Relaxed structures from a DFT study of the aqueous equilibrium C2H5NO2 ⇌ C2H4NO2⁻ + H⁺; ligand, in any protonation state: acetohydroxamate

They can include metastable forms and fragments. Learned potentials proposed many of the starting structures.

A dissolved species (2 C, 5 H, 1 N and 2 O atoms, singlet), relaxed in B3LYP-D4 in a continuum of water:
10
pbc="F F F"
C 0.587 1.226 -0.455
C -0.312 0.017 -0.428
O -1.227 -0.16 -1.241
N -0.055 -0.857 0.573
O -0.7 -2.074 0.617
H 1.117 1.242 -1.421
H 1.321 1.232 0.362
H -0.037 2.13 -0.396
H 0.766 -0.785 1.172
H -1.46 -1.97 1.217

A dissolved species (2 C, 5 H, 1 N and 2 O atoms, singlet), relaxed in B3LYP-D4 in a continuum of water:
10
pbc="F F F"
C 0.796 1.005 0.582
C 0.133 0.063 -0.382
O 0.357 0.05 -1.609
N -0.748 -0.801 0.139
O -1.402 -1.698 -0.686
H 0.467 0.845 1.618
H 1.886 0.866 0.517
H 0.566 2.038 0.281
H -1.008 -0.881 1.119
H -1.049 -1.487 -1.578

A dissolved species (2 C, 5 H, 1 N and 2 O atoms, singlet), relaxed in B3LYP-D4 in a continuum of water:
10
pbc="F F F"
C 0.272 1.09 -0.542
C -0.191 -0.332 -0.704
O -0.424 -0.855 -1.804
N -0.333 -1.07 0.424
O -0.282 -0.484 1.675
H 1.208 1.132 0.034
H -0.482 1.67 0.012
H 0.423 1.533 -1.534
H -0.783 -1.986 0.392
H 0.592 -0.699 2.047

A dissolved species with 12 outer waters (2 C, 29 H, 1 N and 14 O atoms, singlet), relaxed in B3LYP-D4 in a continuum of water:
46
pbc="F F F"
C 2.742 3.327 0.17
C 1.805 2.183 -0.094
O 0.937 2.225 -0.992
N 1.968 1.1 0.677
O 1.049 0.083 0.588
H 3.437 3.12 0.995
H 3.313 3.535 -0.748
H 2.145 4.22 0.407
H 2.514 1.095 1.557
H 1.402 -0.669 0.006
O -0.559 -1.081 2.414
H -1.411 -0.908 1.942
H 0.091 -0.594 1.855
O -0.181 -1.424 -2.791
H -0.855 -2.139 -2.869
H -0.647 -0.679 -2.341
O 0.001 -3.412 1.055
H -0.162 -2.657 1.676
H 0.297 -4.154 1.605
O -2.11 -3.429 -2.876
H -1.746 -4.288 -3.139
H -2.258 -3.501 -1.901
O -2.447 -3.379 -0.159
H -3.062 -4.01 0.244
H -1.578 -3.523 0.295
O 3.001 0.726 3.296
H 3.409 1.477 3.752
H 2.168 0.543 3.797
O 0.63 0.1 4.608
H 0.068 -0.301 3.902
H 0.145 0.887 4.898
O 1.592 -2.024 -0.817
H 1.111 -2.632 -0.212
H 0.965 -1.872 -1.574
O -2.676 -0.683 0.669
H -2.694 -1.609 0.342
H -2.217 -0.177 -0.042
O -0.148 4.241 -2.436
H 0.385 4.407 -3.228
H 0.363 3.572 -1.914
O -1.324 0.664 -1.37
H -1.799 1.333 -1.917
H -0.49 1.121 -1.107
O -2.392 2.708 -2.918
H -1.63 3.325 -2.786
H -3.153 3.157 -2.519

A dissolved species with 12 outer waters (2 C, 29 H, 1 N and 14 O atoms, singlet), relaxed in B3LYP-D4 in a continuum of water:
46
pbc="F F F"
C 3.537 1.182 -0.406
C 2.129 0.667 -0.522
O 1.686 -0.197 0.268
N 1.4 1.187 -1.513
O 0.074 0.867 -1.668
H 3.783 1.925 -1.177
H 3.661 1.634 0.59
H 4.23 0.331 -0.48
H 1.748 1.922 -2.15
H 0.01 0.035 -2.257
O -0.286 -1.302 3.458
H -0.484 -1.452 2.495
H -0.462 -2.146 3.9
O -4.092 0.202 -2.012
H -4.543 1.043 -2.18
H -3.441 0.396 -1.289
O 4.21 -2.534 3.214
H 4.808 -2.245 3.919
H 3.55 -1.801 3.128
O -0.205 -1.226 -3.154
H -0.338 -1.992 -2.543
H -1.092 -1.067 -3.564
O -2.208 0.594 -0.091
H -1.393 0.894 -0.545
H -2.355 1.22 0.663
O -0.639 -1.494 0.778
H -1.342 -0.844 0.537
H 0.191 -1.015 0.529
O -2.672 -0.645 -4.194
H -3.217 -0.344 -3.422
H -3.146 -1.41 -4.553
O 2.367 -0.523 2.918
H 2.235 -0.376 1.953
H 1.483 -0.818 3.227
O -0.553 -3.254 -1.32
H -1.405 -3.706 -1.416
H -0.651 -2.686 -0.514
O -1.711 0.897 4.263
H -2.438 0.604 4.834
H -1.23 0.069 4.013
O -2.658 2.203 2.057
H -2.306 1.743 2.862
H -2.181 3.046 2.02
O 2.217 3.196 -3.389
H 1.684 3.12 -4.196
H 2.045 4.096 -3.07

A dissolved species with 12 outer waters (2 C, 29 H, 1 N and 14 O atoms, singlet), relaxed in B3LYP-D4 in a continuum of water:
46
pbc="F F F"
C 2.407 2.567 2.789
C 1.511 1.949 1.752
O 1.063 2.61 0.786
N 1.234 0.654 1.92
O 0.361 0.008 1.081
H 2.694 1.856 3.575
H 3.311 2.949 2.292
H 1.882 3.423 3.241
H 1.517 0.085 2.736
H 0.884 -0.325 0.281
O 1.972 4.027 -2.846
H 2.086 4.414 -1.942
H 1.361 4.625 -3.301
O -0.514 -2.954 2.964
H -0.949 -2.8 2.088
H -0.322 -3.903 2.988
O 0.769 1.762 -1.813
H 0.794 2.026 -0.863
H 1.167 2.526 -2.294
O 1.553 -1.368 3.868
H 2.375 -1.869 3.753
H 0.843 -1.96 3.515
O -3.618 -4.234 -0.453
H -4.526 -3.896 -0.486
H -3.29 -4.185 -1.386
O -0.661 -2.134 -1.977
H -0.977 -2.297 -1.055
H -1.045 -1.255 -2.204
O -2.435 -4.03 -2.939
H -1.776 -3.33 -2.706
H -2.99 -3.635 -3.628
O -2.323 0.235 0.378
H -1.419 0.361 0.736
H -2.2 0.364 -0.589
O 2.297 4.815 -0.231
H 1.84 4.068 0.231
H 1.825 5.613 0.048
O -1.563 0.473 -2.316
H -2.073 0.853 -3.046
H -0.747 1.03 -2.225
O -1.744 -2.481 0.556
H -2.106 -1.562 0.541
H -2.486 -3.077 0.291
O 1.617 -0.758 -1.093
H 0.927 -1.346 -1.479
H 1.471 0.108 -1.538

A dissolved species (2 C, 4 H, 1 N and 2 O atoms, charge -1, singlet), relaxed in B3LYP-D4 in a continuum of water:
9
pbc="F F F"
C -0.324 1.083 0.007
C 0.518 -0.146 -0.244
O 1.635 -0.067 -0.831
N 0.013 -1.301 0.185
O 0.62 -2.501 0.049
H -1.265 0.857 0.529
H 0.255 1.803 0.609
H -0.557 1.568 -0.955
H -0.896 -1.295 0.651

A dissolved species with 12 outer waters (2 C, 28 H, 1 N and 14 O atoms, charge -1, singlet), relaxed in B3LYP-D4 in a continuum of water:
45
pbc="F F F"
C -1.443 1.875 -1.623
C -0.624 0.799 -0.963
O 0.637 0.88 -0.902
N -1.291 -0.226 -0.453
O -0.693 -1.28 0.174
H -2.52 1.662 -1.6
H -1.25 2.832 -1.113
H -1.116 1.982 -2.669
H -2.319 -0.267 -0.503
O -1.229 -3.342 -1.439
H -1.002 -2.603 -0.803
H -1.239 -4.144 -0.897
O 1.894 1.483 1.469
H 2.691 0.917 1.309
H 1.367 1.316 0.652
O -4.217 -0.847 -0.295
H -3.872 -1.323 0.494
H -4.13 -1.5 -1.027
O 2.253 2.853 -1.822
H 1.582 2.176 -1.552
H 2.387 3.385 -1.007
O -2.798 -2.131 1.765
H -1.994 -1.927 1.227
H -2.728 -1.508 2.522
O 3.874 -0.234 0.637
H 4.128 0.256 -0.18
H 3.204 -0.891 0.333
O 0.177 -0.45 2.603
H -0.124 -0.774 1.712
H 0.793 0.282 2.385
O 1.912 -1.987 -0.254
H 0.984 -1.651 -0.141
H 1.915 -2.857 0.172
O 4.442 1.202 -1.686
H 5.234 1.758 -1.637
H 3.684 1.838 -1.771
O 2.586 4.038 0.724
H 3.516 4.203 0.943
H 2.39 3.142 1.098
O -3.722 -2.674 -2.344
H -2.832 -2.98 -2.031
H -4.284 -3.463 -2.32
O -2.243 -0.243 3.799
H -1.33 -0.19 3.412
H -2.652 0.613 3.602

A dissolved species with 12 outer waters (2 C, 28 H, 1 N and 14 O atoms, charge -1, singlet), relaxed in B3LYP-D4 in a continuum of water:
45
pbc="F F F"
C 0.43 3.089 1.711
C 0.13 1.719 1.171
O 0.776 1.255 0.181
N -0.835 1.035 1.768
O -1.218 -0.215 1.414
H -0.215 3.361 2.557
H 1.483 3.122 2.032
H 0.303 3.827 0.904
H -1.323 1.449 2.564
O -0.137 -2.113 -2.248
H -0.887 -1.611 -1.851
H 0.208 -1.514 -2.945
O -0.546 1.558 -2.289
H -0.02 1.025 -2.927
H -0.025 1.526 -1.459
O 1.014 -0.133 -3.886
H 1.901 -0.02 -3.452
H 1.165 -0.055 -4.84
O 2.812 2.541 -1.062
H 2.049 2.157 -0.558
H 2.418 3.219 -1.631
O -3.84 -0.591 2.073
H -4.268 -0.524 1.194
H -2.878 -0.465 1.872
O 3.26 0.114 -2.377
H 2.865 -0.454 -1.675
H 3.185 1.02 -1.997
O -0.247 -4.419 2.516
H -0.938 -4.568 1.854
H 0.08 -3.502 2.334
O 1.767 -1.229 -0.421
H 1.358 -0.363 -0.175
H 1.108 -1.631 -1.038
O -4.753 -0.334 -0.627
H -3.799 -0.378 -0.896
H -5.153 -1.14 -0.986
O 0.697 -1.881 2.083
H -0.081 -1.275 1.869
H 1.212 -1.851 1.247
O -2.077 -0.445 -1.104
H -1.674 0.31 -1.593
H -1.734 -0.34 -0.169
O 2.051 -0.038 3.648
H 1.601 -0.738 3.115
H 2.774 -0.498 4.099

A dissolved species with 12 outer waters (2 C, 28 H, 1 N and 14 O atoms, charge -1, singlet), relaxed in B3LYP-D4 in a continuum of water:
45
pbc="F F F"
C 0.069 3.131 -1.443
C 0.214 1.8 -0.758
O 1.193 1.039 -1.013
N -0.723 1.469 0.118
O -0.707 0.29 0.795
H -0.828 3.676 -1.118
H 0.961 3.742 -1.234
H 0.022 2.969 -2.532
H -1.515 2.091 0.323
O 1.014 0.171 2.817
H 0.399 0.257 2.032
H 0.406 -0.005 3.568
O 2.573 -1.864 1.978
H 1.992 -1.153 2.364
H 2.216 -2.696 2.326
O -0.109 -3.307 -1.279
H -0.012 -4.056 -0.672
H 0.638 -2.695 -1.05
O 1.891 -1.548 -0.676
H 1.536 -0.623 -0.708
H 2.167 -1.691 0.263
O 3.85 -1.343 -2.579
H 3.167 -1.491 -1.876
H 3.593 -1.931 -3.305
O -1.04 -0.243 4.73
H -1.711 -0.103 4.014
H -1.134 -1.174 4.983
O -3.229 2.672 1.262
H -3.976 2.559 0.656
H -3.2 1.837 1.785
O 1.611 1.854 -5.242
H 2.147 1.665 -4.43
H 1.847 2.761 -5.486
O -3.974 -1.925 1.444
H -3.305 -1.903 0.709
H -3.795 -2.747 1.925
O 3.035 1.328 -2.965
H 2.346 1.323 -2.252
H 3.392 0.412 -2.938
O -2.669 0.279 2.585
H -1.914 0.275 1.924
H -3.224 -0.484 2.301
O -2.139 -1.539 -0.512
H -1.579 -0.85 -0.051
H -1.495 -2.231 -0.785
